Relaxed point defects in BaHfSe3 (Pnma)

Each is one defect in a periodic cell, named by the atoms that it adds and removes. Nearby atoms may have rearranged, and its site needn't be the most stable one. Unless it was free, the lattice is the bulk crystal's, which may come from another functional.

Se in place of one Ba atom (Ba11Hf12Se37, charge +1, atomic moments summing to 0.7 μB), relaxed in r2SCAN:
60
Lattice="9.155 4.0216 0 0 12.0647 0 0 -4.0216 15.0065" pbc="T T T"
Se 6.109 4.995 0.077
Se 6.161 9.031 0.075
Se 6.116 13.111 0.08
Hf 1.498 1.008 0.897
Hf 1.513 5.02 0.901
Hf 1.5 9.044 0.894
Se 8.936 7.017 1.576
Se 8.925 11.072 1.593
Se 8.956 15.079 1.573
Ba 5.173 3.022 2.569
Ba 5.163 7.027 2.6
Ba 5.181 11.047 2.564
Se 2.618 0.998 3.193
Se 2.587 5.028 3.22
Se 2.603 9.04 3.201
Se 7.174 5.03 4.318
Se 7.185 9.041 4.325
Se 7.194 13.057 4.289
Ba 0.593 -1.016 4.847
Ba 0.594 3.01 4.854
Ba 0.626 7.032 4.918
Se 4.429 3.022 5.847
Se 4.441 11.047 5.85
Se 4.371 7.03 5.964
Hf 6.189 1 6.614
Hf 6.107 5.062 6.615
Hf 6.114 8.996 6.618
Se 1.613 0.996 7.392
Se 7.648 3.015 7.544
Se 1.61 9.087 7.535
Se 1.6 4.97 7.555
Se 7.645 7.032 7.57
Se 7.644 11.049 7.557
Hf 3.256 2.954 8.138
Hf 3.263 11.088 8.141
Hf 3.14 7.029 8.453
Se 4.855 0.996 9.021
Se 4.839 4.978 9.07
Se 4.837 9.075 9.071
Ba 8.317 5.012 10.145
Ba 8.451 9.073 10.201
Ba 8.474 13.045 10.171
Se 1.99 -0.916 10.587
Se 1.982 2.919 10.589
Se 2.036 7.03 10.739
Se 2.668 1.003 11.804
Se 6.577 11.105 11.845
Se 6.57 2.936 11.854
Se 6.491 7.048 11.892
Ba 4.036 4.867 12.466
Ba 4.028 9.2 12.463
Se 0.242 -3.025 13.444
Se 0.091 1.004 13.535
Se 0.211 5.017 13.451
Hf 7.666 11.094 14.121
Hf 7.611 2.904 14.152
Hf 7.643 7.111 14.186
Se 3.023 7.02 14.931
Se 2.973 -0.98 14.952
Se 2.978 2.985 14.961

Se in place of one Ba atom (Ba11Hf12Se37, charge -1, atomic moments summing to 0.7 μB), loosely relaxed in r2SCAN:
60
Lattice="9.155 4.0216 0 0 12.0647 0 0 -4.0216 15.0065" pbc="T T T"
Se 2.998 3.043 0.004
Se 6.126 5.018 0.044
Se 2.991 7.035 -0.001
Se 6.101 9.041 0.066
Se 6.136 13.102 0.069
Hf 1.463 0.998 0.874
Hf 1.47 5.06 0.882
Hf 1.508 9.041 0.876
Se 8.927 7.039 1.587
Se 8.912 11.074 1.595
Se 8.941 15.089 1.588
Ba 5.173 11.07 2.545
Ba 5.2 3.044 2.587
Ba 5.163 7.037 2.577
Se 2.612 1.018 3.17
Se 2.586 5.042 3.198
Se 2.596 9.069 3.21
Se 7.168 5.052 4.331
Se 7.169 9.067 4.319
Se 7.158 13.08 4.316
Ba 0.574 -0.992 4.853
Ba 0.601 3.035 4.857
Ba 0.598 7.064 4.886
Se 4.374 3.047 5.91
Se 4.373 7.067 5.94
Se 4.395 11.074 5.863
Hf 6.093 1.072 6.641
Hf 6.031 5.043 6.613
Hf 6.114 9.038 6.635
Se 1.568 1.012 7.364
Se 1.572 5.078 7.411
Se 1.563 9.115 7.486
Se 7.602 3.036 7.566
Se 7.604 7.051 7.558
Se 7.606 11.085 7.551
Hf 3.23 11.125 8.184
Hf 3.055 3.025 8.369
Hf 3.092 7.07 8.4
Se 4.786 1.019 9.046
Se 4.811 9.09 9.045
Se 4.782 5.03 9.058
Ba 8.479 5.053 10.126
Ba 8.61 9.049 10.131
Ba 8.508 13.045 10.172
Se 1.935 -0.991 10.569
Se 1.914 2.985 10.588
Se 2.045 7.041 10.707
Se 6.621 2.976 11.817
Se 6.541 7.021 11.84
Se 6.702 11.037 11.806
Se 3.207 0.091 12.224
Ba 3.978 4.781 12.394
Ba 4.089 9.118 12.428
Se 0.25 -2.992 13.444
Se 0.157 1.025 13.489
Se 0.225 5.002 13.471
Hf 7.634 3.005 14.129
Hf 7.663 7.038 14.135
Hf 7.669 11.099 14.114
Se 3.012 7.028 14.935

Se in place of one Ba atom (Ba11Hf12Se37, charge -3, atomic moments summing to 0.6 μB), loosely relaxed in r2SCAN:
60
Lattice="9.155 4.0216 0 0 12.0647 0 0 -4.0216 15.0065" pbc="T T T"
Se 3.095 7.273 -0.001
Se 6.142 9.073 0.091
Se 6.177 13.096 0.083
Se 6.245 5.055 0.153
Se 3.253 2.663 0.291
Hf 1.833 4.961 0.398
Hf 1.462 0.924 0.93
Hf 1.474 9.042 0.897
Se 9.095 7.127 1.444
Se 9.036 11.001 1.485
Se 8.905 15.064 1.623
Ba 5.16 7.064 2.573
Ba 5.144 11.079 2.552
Ba 5.293 3.023 2.7
Se 2.685 5.037 2.973
Se 2.586 9.085 3.225
Se 2.569 0.946 3.282
Se 7.217 5.092 4.35
Se 7.156 9.059 4.303
Se 7.174 13.016 4.352
Ba 0.674 3.079 4.762
Ba 0.65 6.989 4.76
Ba 0.559 -1.021 4.897
Se 4.379 3.048 5.909
Se 4.377 7.032 5.914
Se 4.369 11.056 5.885
Hf 6.067 5.041 6.634
Hf 6.061 9.057 6.614
Hf 6.019 0.997 6.652
Se 1.513 1.044 7.336
Se 1.534 9.005 7.345
Se 1.555 5.047 7.387
Se 7.571 3.012 7.567
Se 7.588 7.07 7.564
Se 7.579 11.05 7.554
Hf 3.039 11.092 8.324
Hf 3.047 2.989 8.377
Hf 3.053 7.061 8.351
Se 4.742 0.989 9.05
Se 4.756 5.021 9.038
Se 4.743 9.087 9.028
Ba 8.493 5.058 10.118
Ba 8.55 13.054 10.101
Ba 8.582 9.062 10.161
Se 1.82 -0.995 10.482
Se 1.933 2.992 10.612
Se 2.041 7.051 10.678
Se 6.634 2.966 11.81
Se 6.488 7.104 11.846
Se 6.667 11.102 11.818
Ba 4.04 4.853 12.377
Ba 3.944 9.375 12.391
Se 3.306 0.467 13.296
Se 0.081 1.077 13.351
Se 0.268 -2.997 13.464
Se 0.224 5.052 13.452
Hf 7.669 3.024 14.128
Hf 7.668 7.07 14.144
Hf 7.675 11.11 14.121
Se 2.998 7.03 14.936

Se in place of one Hf atom (Ba12Hf11Se37, charge -2), loosely relaxed in r2SCAN:
60
Lattice="9.155 4.0216 0 0 12.0647 0 0 -4.0216 15.0065" pbc="T T T"
Se 6.051 12.995 0.006
Se 6.261 5.083 0.082
Se 6.187 8.986 0.084
Se 2.997 10.957 0.06
Hf 1.638 5.062 0.769
Hf 1.374 9.022 0.94
Se 1.659 0.977 1.068
Se 9.126 7.048 1.502
Se 8.919 10.969 1.548
Se 8.659 14.681 1.639
Ba 5.179 3.001 2.494
Ba 5.148 7.027 2.563
Ba 5.167 11.01 2.564
Se 2.621 5.044 3.172
Se 2.564 9.006 3.231
Se 2.669 0.985 3.265
Se 7.144 5.026 4.31
Se 7.137 9.019 4.341
Se 7.11 13.014 4.351
Ba 0.534 -1.035 4.809
Ba 0.591 3.013 4.808
Ba 0.564 7.013 4.846
Se 4.361 3.017 5.917
Se 4.354 7.032 5.934
Se 4.349 11.049 5.933
Hf 6.049 0.996 6.644
Hf 6.052 5.023 6.619
Hf 6.034 9.04 6.645
Se 1.526 1.006 7.392
Se 1.52 5.032 7.407
Se 1.516 9.042 7.422
Se 7.575 3.009 7.57
Se 7.584 7.036 7.571
Se 7.568 11.052 7.589
Hf 3.053 3.028 8.338
Hf 3.058 7.048 8.363
Hf 3.049 11.058 8.357
Se 4.745 1.006 9.043
Se 4.757 5.023 9.045
Se 4.741 9.049 9.075
Ba 8.554 5.059 10.128
Ba 8.496 9.063 10.162
Ba 8.544 13.057 10.199
Se 1.974 3.057 10.638
Se 1.968 -0.974 10.654
Se 1.982 7.031 10.67
Se 6.638 3.068 11.822
Se 6.499 7.057 11.826
Se 6.531 11.028 11.88
Ba 4.096 1.13 12.324
Ba 3.998 5.064 12.441
Ba 3.796 9.109 12.621
Se 0.26 -3.08 13.446
Se 0.228 1.06 13.374
Se 0.19 4.985 13.423
Hf 7.832 2.978 14.14
Hf 7.652 7.01 14.142
Hf 7.73 11.039 14.208
Se 3.25 -0.542 14.758
Se 3.021 3.14 14.92

Se in place of one Hf atom (Ba12Hf11Se37, charge -1, atomic moments summing to 0.7 μB), loosely relaxed in r2SCAN:
60
Lattice="9.155 4.0216 0 0 12.0647 0 0 -4.0216 15.0065" pbc="T T T"
Se 3.051 10.997 0.033
Se 6.109 13.049 0.043
Se 6.19 5.051 0.052
Se 6.183 9.011 0.088
Hf 1.581 5.013 0.81
Hf 1.439 9.042 0.912
Se 1.567 0.986 1.022
Se 9.013 7.04 1.53
Se 8.952 11.014 1.551
Se 8.8 14.862 1.606
Ba 5.207 3.028 2.542
Ba 5.139 7.028 2.574
Ba 5.2 11.026 2.582
Se 2.623 1.003 3.192
Se 2.598 5.028 3.18
Se 2.58 9.029 3.213
Se 7.154 5.032 4.323
Se 7.145 9.026 4.335
Se 7.137 13.046 4.339
Ba 0.549 -1.029 4.858
Ba 0.574 3.024 4.858
Ba 0.577 7.018 4.857
Se 4.355 3.008 5.913
Se 4.354 7.035 5.933
Se 4.349 11.06 5.923
Hf 6.052 0.998 6.64
Hf 6.046 5.023 6.625
Hf 6.04 9.044 6.638
Se 1.535 1.004 7.406
Se 1.531 5.032 7.424
Se 1.528 9.043 7.427
Se 7.574 3.011 7.57
Se 7.575 7.035 7.574
Se 7.573 11.054 7.577
Hf 3.063 3.022 8.35
Hf 3.068 7.046 8.367
Hf 3.063 11.057 8.363
Se 4.755 1.003 9.052
Se 4.763 5.021 9.052
Se 4.759 9.05 9.072
Ba 8.55 5.043 10.127
Ba 8.53 9.052 10.142
Ba 8.549 13.064 10.163
Se 1.976 -0.993 10.663
Se 1.976 3.033 10.65
Se 1.986 7.033 10.675
Se 6.584 3.042 11.82
Se 6.523 7.047 11.841
Se 6.541 11.036 11.847
Ba 4.024 1.063 12.366
Ba 3.981 5.039 12.422
Ba 3.892 9.071 12.521
Se 0.231 -3.051 13.422
Se 0.206 1.034 13.404
Se 0.215 5.006 13.419
Hf 7.755 2.977 14.118
Hf 7.67 7.042 14.145
Hf 7.715 11.063 14.15
Se 3.17 -0.752 14.865
Se 3.008 3.071 14.926

Ba in place of one Se atom (Ba13Hf12Se35, charge +2), relaxed in r2SCAN:
60
Lattice="9.155 4.0216 0 0 12.0647 0 0 -4.0216 15.0065" pbc="T T T"
Se 5.956 4.869 0.201
Se 5.862 13.252 0.164
Hf 1.475 0.914 0.842
Hf 1.454 9.11 0.845
Hf 1.688 5.043 1.228
Se 8.979 7.113 1.52
Se 8.952 10.965 1.466
Se 8.909 15.071 1.61
Ba 5.221 7.088 2.611
Ba 5.081 11.042 2.61
Ba 5.169 2.991 2.73
Se 2.558 1.039 3.139
Se 2.559 8.988 3.139
Se 2.7 5.051 3.438
Se 7.153 5.04 4.298
Se 7.152 9.083 4.313
Se 7.156 13.02 4.284
Ba 0.601 -1.022 4.859
Ba 0.538 2.999 4.931
Ba 0.547 7.057 4.977
Se 4.317 7.065 5.948
Se 4.292 11.061 5.943
Se 4.322 2.992 5.955
Hf 5.969 5.035 6.545
Hf 6.066 0.959 6.583
Hf 6.028 9.087 6.597
Se 1.595 1.005 7.404
Se 7.569 2.963 7.439
Se 1.569 5.019 7.487
Se 7.536 7.09 7.476
Se 1.558 9.054 7.498
Se 7.565 11.055 7.574
Hf 3.09 3.013 8.375
Hf 3.098 7.052 8.425
Hf 3.093 11.059 8.388
Se 4.807 1.01 9.044
Se 4.82 5.002 9.072
Se 4.79 9.063 9.096
Ba 8.347 5.02 9.613
Ba 8.583 9.041 10.121
Ba 8.607 13.047 10.133
Se 1.931 -0.879 10.727
Se 1.964 2.939 10.724
Se 2.023 7 10.732
Se 6.615 10.995 11.839
Se 6.902 3.14 11.941
Se 6.81 6.925 11.926
Ba 4.372 1.048 12.272
Ba 4.084 5.015 12.437
Ba 3.943 9.078 12.368
Ba 0.542 1.086 12.918
Se 0.225 -3.075 13.469
Se 0.188 5.009 13.469
Hf 7.663 11.047 14.189
Hf 7.51 2.593 14.396
Hf 7.405 7.463 14.365
Se 2.828 -0.837 14.793
Se 2.904 2.896 14.841
Se 3.026 7.002 14.892
Se 6.408 5.005 14.971

Ba in place of one Se atom (Ba13Hf12Se35, charge +4), relaxed in r2SCAN:
60
Lattice="9.155 4.0216 0 0 12.0647 0 0 -4.0216 15.0065" pbc="T T T"
Se 6.281 9.028 0.034
Se 5.989 4.851 0.141
Se 5.9 13.266 0.12
Hf 1.495 0.944 0.891
Hf 1.491 9.064 0.891
Hf 1.687 5.029 1.222
Se 8.956 10.941 1.43
Se 8.972 7.12 1.502
Se 8.942 15.067 1.565
Ba 5.195 7.083 2.711
Ba 5.056 11.035 2.7
Ba 5.176 2.99 2.777
Se 2.545 1.048 3.164
Se 2.533 8.98 3.173
Se 2.681 5.034 3.428
Se 7.153 5.036 4.29
Se 7.15 9.084 4.309
Se 7.159 13.016 4.27
Ba 0.577 -1.023 4.892
Ba 0.517 3.007 4.965
Ba 0.534 7.045 5.015
Se 4.323 2.997 5.95
Se 4.292 11.061 5.948
Se 4.309 7.062 5.955
Hf 5.969 5.036 6.547
Hf 6.068 0.963 6.576
Hf 6.024 9.083 6.595
Se 1.604 1.005 7.406
Se 7.565 2.967 7.433
Se 1.582 5.017 7.49
Se 7.529 7.088 7.474
Se 1.571 9.06 7.5
Se 7.553 11.057 7.569
Hf 3.104 3.012 8.36
Hf 3.099 7.052 8.429
Hf 3.102 11.062 8.383
Se 4.825 1.012 9.035
Se 4.825 5.005 9.074
Se 4.797 9.062 9.097
Ba 8.375 5.02 9.589
Ba 8.591 9.032 10.061
Ba 8.615 13.067 10.075
Se 1.943 -0.878 10.737
Se 1.979 2.956 10.727
Se 2 7.006 10.738
Se 6.654 10.995 11.818
Se 6.83 6.901 11.946
Se 6.931 3.18 11.965
Ba 4.383 1.057 12.206
Ba 3.94 9.076 12.307
Ba 4.057 5.022 12.373
Ba 0.614 1.112 12.879
Se 0.17 -3.007 13.495
Se 0.131 4.952 13.505
Hf 7.738 11.042 14.104
Hf 7.45 2.678 14.407
Hf 7.339 7.375 14.377
Se 2.856 -0.861 14.801
Se 2.936 2.898 14.851
Se 3.008 7.008 14.91

Ba in place of one Se atom (Ba13Hf12Se35, charge +3, atomic moments summing to 0.6 μB), relaxed in r2SCAN:
60
Lattice="9.155 4.0216 0 0 12.0647 0 0 -4.0216 15.0065" pbc="T T T"
Se 5.876 13.256 0.139
Se 5.973 4.861 0.166
Hf 1.484 0.94 0.87
Hf 1.47 9.073 0.873
Hf 1.675 5.035 1.232
Se 8.971 7.107 1.53
Se 8.951 10.957 1.467
Se 8.934 15.067 1.588
Ba 5.176 2.992 2.75
Ba 5.218 7.082 2.653
Ba 5.076 11.038 2.652
Se 2.558 1.043 3.152
Se 2.553 8.982 3.158
Se 2.691 5.042 3.433
Se 7.153 5.035 4.294
Se 7.151 9.082 4.312
Se 7.157 13.021 4.278
Ba 0.592 -1.023 4.877
Ba 0.526 3.001 4.951
Ba 0.538 7.052 4.997
Se 4.323 2.995 5.95
Se 4.313 7.063 5.948
Se 4.29 11.062 5.943
Hf 5.967 5.036 6.544
Hf 6.066 0.961 6.58
Hf 6.024 9.087 6.596
Se 1.597 1.006 7.405
Se 7.566 2.965 7.435
Se 1.573 5.019 7.487
Se 7.53 7.09 7.474
Se 1.563 9.057 7.5
Se 7.558 11.057 7.572
Hf 3.096 3.013 8.366
Hf 3.098 7.052 8.426
Hf 3.096 11.063 8.386
Se 4.815 1.012 9.038
Se 4.822 5.003 9.07
Se 4.79 9.064 9.094
Ba 8.354 5.019 9.601
Ba 8.587 9.036 10.097
Ba 8.613 13.057 10.11
Se 1.937 -0.873 10.732
Se 1.975 2.948 10.723
Se 2.015 7.001 10.734
Se 6.633 10.995 11.823
Se 6.908 3.155 11.943
Se 6.804 6.918 11.928
Ba 4.378 1.051 12.238
Ba 3.94 9.078 12.332
Ba 4.078 5.018 12.403
Ba 0.564 1.115 12.898
Se 0.211 -3.038 13.482
Se 0.17 4.973 13.487
Hf 7.688 11.043 14.149
Hf 7.49 2.629 14.394
Hf 7.378 7.425 14.365
Se 2.838 -0.846 14.803
Se 2.92 2.893 14.853
Se 3.011 7.001 14.912
Se 6.37 5.007 14.992

Ba in place of one Hf atom (Ba13Hf11Se36, charge -2), loosely relaxed in r2SCAN:
60
Lattice="9.155 4.0216 0 0 12.0647 0 0 -4.0216 15.0065" pbc="T T T"
Se 6.023 13.017 0.002
Se 6.215 5.054 0.086
Hf 1.499 5.059 0.825
Hf 1.475 9.009 0.816
Ba 1.471 1.001 1.059
Se 8.907 11.052 1.514
Se 8.748 7.402 1.588
Se 8.713 14.717 1.589
Ba 5.204 7.057 2.546
Ba 5.191 3.003 2.6
Ba 5.142 11.043 2.603
Se 2.613 5.05 3.162
Se 2.583 9.021 3.161
Se 2.857 1.002 3.71
Se 7.201 5.033 4.329
Se 7.145 9.064 4.379
Se 7.158 13.036 4.375
Ba 0.588 7.029 4.837
Ba 0.632 -1.021 4.882
Ba 0.636 3.026 4.871
Se 4.393 7.032 5.936
Se 4.429 3.057 5.981
Se 4.408 11.019 6.001
Hf 6.102 5.04 6.643
Hf 6.078 0.996 6.666
Hf 6.069 9.029 6.68
Se 1.559 5.03 7.412
Se 1.558 9.041 7.417
Se 1.566 1.005 7.456
Se 7.623 3.017 7.588
Se 7.633 7.037 7.604
Se 7.617 11.05 7.599
Hf 3.093 3.026 8.355
Hf 3.086 7.041 8.369
Hf 3.09 11.05 8.38
Se 4.779 1.005 9.079
Se 4.787 5.04 9.062
Se 4.769 9.026 9.11
Ba 8.572 5.031 10.136
Ba 8.537 9.053 10.14
Ba 8.504 13.061 10.126
Se 1.98 3.025 10.649
Se 1.964 7.027 10.648
Se 1.979 -1.01 10.672
Se 6.561 3.043 11.795
Se 6.526 7.043 11.777
Se 6.484 11.015 11.829
Ba 3.999 4.997 12.345
Ba 4.021 1.05 12.377
Ba 3.888 9.034 12.465
Se 0.104 -3.046 13.265
Se 0.199 1.043 13.371
Se 0.154 4.995 13.38
Hf 7.722 3.037 14.111
Hf 7.605 7.03 14.113
Hf 7.669 11.045 14.13
Se 3.134 -0.719 14.845
Se 3.083 6.744 14.828
Se 3.016 3.02 14.895
Se 6.094 5.027 14.975

Ba in place of one Hf atom (Ba13Hf11Se36, charge -1, atomic moments summing to 0.7 μB), loosely relaxed in r2SCAN:
60
Lattice="9.155 4.0216 0 0 12.0647 0 0 -4.0216 15.0065" pbc="T T T"
Se 6.104 9.078 0.048
Se 6.033 13.04 0.033
Se 6.191 5.044 0.081
Hf 1.504 5.076 0.807
Hf 1.463 8.986 0.847
Ba 1.489 1.009 1.048
Se 8.718 7.415 1.544
Se 8.907 11.05 1.516
Se 8.748 14.728 1.574
Ba 5.18 3.008 2.641
Ba 5.186 7.043 2.59
Ba 5.15 11.06 2.674
Se 2.582 5.038 3.148
Se 2.581 9.012 3.164
Se 2.841 1.008 3.705
Se 7.206 5.031 4.325
Se 7.151 9.055 4.374
Se 7.169 13.048 4.372
Ba 0.636 -1.017 4.903
Ba 0.626 3.019 4.9
Ba 0.584 7.025 4.867
Se 4.395 7.03 5.94
Se 4.428 3.054 5.976
Se 4.406 11.019 6.003
Hf 6.103 5.034 6.64
Hf 6.08 0.996 6.663
Hf 6.071 9.03 6.677
Se 1.561 5.029 7.418
Se 1.564 9.038 7.425
Se 1.577 1.002 7.461
Se 7.623 3.013 7.581
Se 7.625 7.034 7.6
Se 7.617 11.05 7.594
Hf 3.1 3.027 8.349
Hf 3.089 7.038 8.37
Hf 3.096 11.046 8.382
Se 4.784 1.003 9.074
Se 4.795 5.04 9.059
Se 4.777 9.021 9.109
Ba 8.581 5.028 10.11
Ba 8.546 9.05 10.117
Ba 8.515 13.063 10.106
Se 1.974 3.017 10.641
Se 1.979 -1.013 10.675
Se 1.964 7.031 10.656
Se 6.549 3.049 11.785
Se 6.524 7.037 11.799
Se 6.497 11.01 11.824
Ba 4.012 1.044 12.333
Ba 3.975 4.986 12.298
Ba 3.902 9.039 12.438
Se 0.099 -3.045 13.275
Se 0.155 1.043 13.377
Se 0.169 5.013 13.384
Hf 7.698 3.005 14.078
Hf 7.626 7.077 14.104
Hf 7.651 11.038 14.124
Se 3.123 -0.708 14.819
Se 3.148 6.711 14.837
Se 3.01 3.023 14.874

Hf in place of one Se atom (Ba12Hf13Se35, charge +2, atomic moments summing to 1.1 μB), loosely relaxed in r2SCAN:
60
Lattice="9.155 4.0216 0 0 12.0647 0 0 -4.0216 15.0065" pbc="T T T"
Se 2.981 2.989 0.014
Se 2.978 11.098 0.018
Se 6.109 5.034 0.068
Se 6.121 9.04 0.083
Se 6.123 13.079 0.087
Hf 1.403 1.008 0.865
Hf 1.456 5.021 0.938
Hf 1.443 9.041 0.904
Se 8.9 7.029 1.602
Se 8.894 11.055 1.574
Se 8.895 15.1 1.588
Ba 5.199 3.057 2.589
Ba 5.122 7.034 2.643
Ba 5.159 11.031 2.584
Se 2.564 5.02 3.224
Se 2.54 9.019 3.187
Se 2.612 1.024 3.446
Se 7.185 5.059 4.343
Se 7.077 13.048 4.318
Se 7.117 9.079 4.36
Ba 0.462 10.968 4.833
Ba 0.447 3.1 4.883
Ba 0.522 7.024 4.858
Se 4.448 3.282 5.91
Se 4.13 10.592 5.85
Se 4.384 7.023 6.008
Hf 3.381 0.911 6.07
Hf 6.285 1.248 6.693
Hf 6.147 5.09 6.671
Hf 6.107 8.914 6.688
Se 1.504 5.095 7.426
Se 1.439 8.856 7.467
Se 7.77 3.173 7.649
Se 7.725 7.043 7.642
Se 7.404 11.113 7.628
Hf 3.15 3.356 8.394
Hf 3.059 6.995 8.432
Hf 3.074 10.636 8.355
Se 4.362 0.971 8.625
Se 4.875 5.113 9.144
Se 4.849 8.936 9.132
Ba 8.549 9.083 10.179
Ba 8.604 13.061 10.198
Ba 8.481 5.05 10.267
Se 1.942 -0.961 10.584
Se 1.968 2.99 10.596
Se 1.998 7.022 10.745
Se 6.519 2.971 11.839
Se 6.517 11.094 11.835
Se 6.512 7.063 11.864
Ba 3.917 1.003 12.429
Ba 3.947 9.067 12.448
Ba 3.958 5.016 12.457
Se 0.216 -3.013 13.51
Se 0.198 0.994 13.482
Se 0.193 5.038 13.465
Hf 7.659 7.047 14.141
Hf 7.61 11.051 14.14
Hf 7.611 3.036 14.153
Se 2.957 3.009 14.969

Hf in place of one Se atom (Ba12Hf13Se35, charge +4, atomic moments summing to 1.2 μB), loosely relaxed in r2SCAN:
60
Lattice="9.155 4.0216 0 0 12.0647 0 0 -4.0216 15.0065" pbc="T T T"
Se 2.959 2.99 0.019
Se 2.951 11.09 0.01
Se 6.122 5.035 0.057
Se 6.119 9.031 0.072
Se 6.12 13.076 0.081
Hf 1.36 1.007 0.777
Hf 1.433 5.022 0.946
Hf 1.422 9.034 0.9
Se 8.881 7.017 1.6
Se 8.867 11.056 1.593
Se 8.877 15.101 1.582
Ba 5.194 3.081 2.515
Ba 5.16 11 2.482
Ba 5.096 7.034 2.615
Se 2.553 5.012 3.235
Se 2.53 9.023 3.181
Se 2.621 1.018 3.37
Se 7.168 5.043 4.338
Se 7.082 9.112 4.364
Se 6.93 13.038 4.385
Ba 0.434 3.107 4.82
Ba 0.538 7.032 4.834
Ba 0.441 10.954 4.768
Hf 3.621 0.916 5.745
Se 4.011 10.53 5.865
Se 4.401 3.342 5.951
Se 4.39 7.019 6.031
Hf 6.193 5.184 6.652
Hf 6.113 8.938 6.669
Hf 6.401 1.235 6.817
Se 1.516 5.072 7.45
Se 1.447 8.875 7.51
Se 7.728 7.075 7.637
Se 7.803 3.224 7.655
Se 7.44 11.091 7.673
Se 4.294 0.954 8.481
Hf 3.186 3.4 8.466
Hf 3.025 6.987 8.474
Hf 3.119 10.582 8.461
Se 4.89 5.128 9.166
Se 4.852 8.901 9.161
Ba 8.571 9.075 10.241
Ba 8.468 5.058 10.331
Ba 8.622 13.065 10.256
Se 1.979 -0.942 10.612
Se 2.003 2.958 10.614
Se 2.01 7.015 10.778
Se 6.511 2.966 11.831
Se 6.514 11.094 11.819
Se 6.509 7.065 11.872
Ba 3.941 1 12.509
Ba 3.966 5.014 12.507
Ba 3.971 9.063 12.496
Se 0.198 -3.015 13.472
Se 0.201 0.995 13.488
Se 0.199 5.029 13.462
Hf 7.599 3.044 14.146
Hf 7.67 7.041 14.139
Hf 7.598 11.031 14.124
Se 2.939 3.002 14.99

Hf in place of one Se atom (Ba12Hf13Se35, charge +6), loosely relaxed in r2SCAN:
60
Lattice="9.155 4.0216 0 0 12.0647 0 0 -4.0216 15.0065" pbc="T T T"
Se 3.062 3.004 0.035
Se 6.132 13.06 0.044
Se 6.209 5.032 0.079
Se 6.221 9.046 0.095
Hf 1.366 0.582 0.644
Hf 1.352 5.448 0.661
Hf 1.569 9.033 1.003
Se 8.899 11.156 1.633
Se 8.922 14.98 1.619
Se 8.956 7.02 1.687
Hf 2.184 3.004 2.311
Ba 5.751 3.018 2.577
Ba 5.322 7.088 2.69
Ba 5.317 11.016 2.675
Se 2.675 5.2 3.249
Se 2.648 0.809 3.264
Se 2.638 9.061 3.264
Se 7.219 9.074 4.429
Se 7.124 5.026 4.505
Se 7.154 13.043 4.472
Ba 0.616 7.072 5.036
Ba 0.533 -1.041 5.096
Ba 0.339 3.013 5.296
Se 4.371 7.038 6.008
Se 4.392 11.078 6.012
Hf 5.971 9.061 6.653
Hf 6.253 12.784 6.838
Hf 6.182 5.289 6.864
Se 1.633 1.034 7.48
Se 1.667 4.975 7.466
Se 1.588 9.062 7.519
Se 7.402 3.015 7.564
Se 7.697 10.941 7.692
Se 7.58 7.135 7.793
Hf 3.103 7.074 8.483
Hf 3.112 11.04 8.487
Hf 2.963 3 8.649
Se 4.787 1.073 9.036
Se 4.769 4.948 9.066
Se 4.819 9.055 9.12
Ba 8.605 4.982 10.132
Ba 8.66 13.092 10.13
Ba 8.655 9.063 10.245
Se 2.045 -0.984 10.778
Se 2.038 7.03 10.764
Se 1.962 2.99 10.882
Se 6.615 3.006 11.824
Se 6.621 7.005 11.801
Se 6.607 11.089 11.785
Ba 4.064 9.03 12.34
Ba 4.088 1.006 12.392
Ba 4.074 5.033 12.38
Se 0.255 -3.009 13.428
Se 0.257 0.982 13.438
Se 0.253 5.025 13.502
Hf 7.663 10.981 14.037
Hf 7.599 3.025 14.101
Hf 7.653 7.102 14.07
Se 3.089 3.09 14.963
Se 3.1 6.951 14.972

Hf in place of one Se atom (Ba12Hf13Se35, charge -2), loosely relaxed in r2SCAN:
60
Lattice="9.155 4.0216 0 0 12.0647 0 0 -4.0216 15.0065" pbc="T T T"
Se 6.208 9.019 0.049
Hf 1.557 4.775 0.896
Hf 1.551 8.962 0.891
Hf 1.661 1.073 1.179
Se 8.889 7.012 1.609
Se 9.03 10.957 1.571
Se 9.009 15.049 1.562
Ba 5.671 3.006 2.332
Ba 5.133 11.096 2.516
Ba 5.16 7.006 2.584
Se 2.613 9.019 3.216
Se 2.661 4.7 3.3
Hf 2.786 1.964 3.725
Se 6.989 9.124 4.295
Se 7.202 13.014 4.324
Se 7.058 5.022 4.363
Ba 0.5 -0.989 4.829
Ba 0.594 7.007 4.878
Ba 0.095 3.134 5.089
Se 4.286 2.981 5.849
Se 4.209 11.149 5.836
Se 4.267 7.047 5.941
Hf 6.002 0.991 6.588
Hf 5.913 9.157 6.625
Hf 5.944 4.975 6.679
Se 1.491 1.039 7.266
Se 1.49 5.034 7.412
Se 1.481 9.046 7.385
Se 7.519 3.016 7.574
Se 7.36 7.062 7.649
Se 7.518 11.059 7.574
Hf 2.989 2.99 8.31
Hf 3.019 7.064 8.336
Hf 2.987 11.097 8.311
Se 4.714 0.999 9.002
Se 4.695 9.103 9.033
Se 4.692 4.986 9.053
Ba 8.512 5.016 10.071
Ba 8.549 9.042 10.091
Ba 8.545 13.072 10.086
Se 1.927 -0.99 10.626
Se 1.95 2.993 10.642
Se 1.973 7.03 10.677
Se 6.577 3.01 11.832
Se 6.596 7.003 11.825
Se 6.625 11.042 11.828
Ba 4 0.974 12.362
Ba 3.985 5.003 12.441
Ba 3.984 9.028 12.408
Se 0.336 4.954 13.43
Se 0.387 -3.003 13.513
Se 0.333 0.942 13.453
Hf 7.791 2.957 14.131
Hf 7.733 6.96 14.14
Hf 7.895 11.074 14.077
Se 3.151 -1.05 14.882
Se 6.234 0.981 14.953
Se 3.068 2.917 14.999
Se 3.033 7.011 15.004
Se 6.274 8.995 14.973
